Relaxed surfaces of CBe2 (P63mc)

Miller indices refer to the conventional cell with roughly a = 3.0 Å, c = 50.4 Å. A slab's termination, or an adsorbate's site, needn't be the most stable one. Unless it was free, the lattice is the bulk crystal's, which may come from another functional.

A (0001) slab (40 Be and 20 C atoms), relaxed in r2SCAN with the first 48 atoms held:
60
Lattice="3.0472 0 0 -1.5236 2.6389 0 0 0 62.2806" pbc="T T F"
Be 0 0 11.711
C 0 1.759 12.349
Be 1.524 0.88 12.957
Be 0 1.759 14.208
C 1.524 0.88 14.846
Be 0 0 15.455
Be 1.524 0.88 16.705
C 0 0 17.343
Be 0 1.759 17.952
Be 0 0 19.202
C 0 1.759 19.841
Be 1.524 0.88 20.449
Be 0 1.759 21.699
C 1.524 0.88 22.338
Be 0 0 22.946
Be 1.524 0.88 24.196
C 0 0 24.835
Be 0 1.759 25.443
Be 0 0 26.694
C 0 1.759 27.334
Be 1.524 0.88 27.937
Be 0 1.759 29.2
C 1.524 0.88 29.852
Be 0 0 30.381
Be 1.524 0.88 31.899
C 0 1.759 32.534
Be 0 0 33.127
Be 0 1.759 34.406
C 0 0 35.039
Be 1.524 0.88 35.648
Be 0 0 36.9
C 1.524 0.88 37.538
Be 0 1.759 38.147
Be 1.524 0.88 39.397
C 0 1.759 40.036
Be 0 0 40.644
Be 0 1.759 41.894
C 0 0 42.533
Be 1.524 0.88 43.141
Be 0 0 44.392
C 1.524 0.88 45.03
Be 0 1.759 45.638
Be 1.524 0.88 46.889
C 0 1.759 47.527
Be 0 0 48.136
Be 0 1.759 49.386
C 0 0 50.024
Be 1.524 0.88 50.632
Be 0 1.759 6.842
C 1.524 0.88 7.315
Be 0 0 7.943
Be 1.524 0.88 9.229
C 0 0 9.842
Be 0 1.759 10.468
Be 0 0 51.891
C 1.524 0.88 52.517
Be 0 1.759 53.128
Be 1.524 0.88 54.415
C 0 1.759 55.045
Be 0 0 55.518
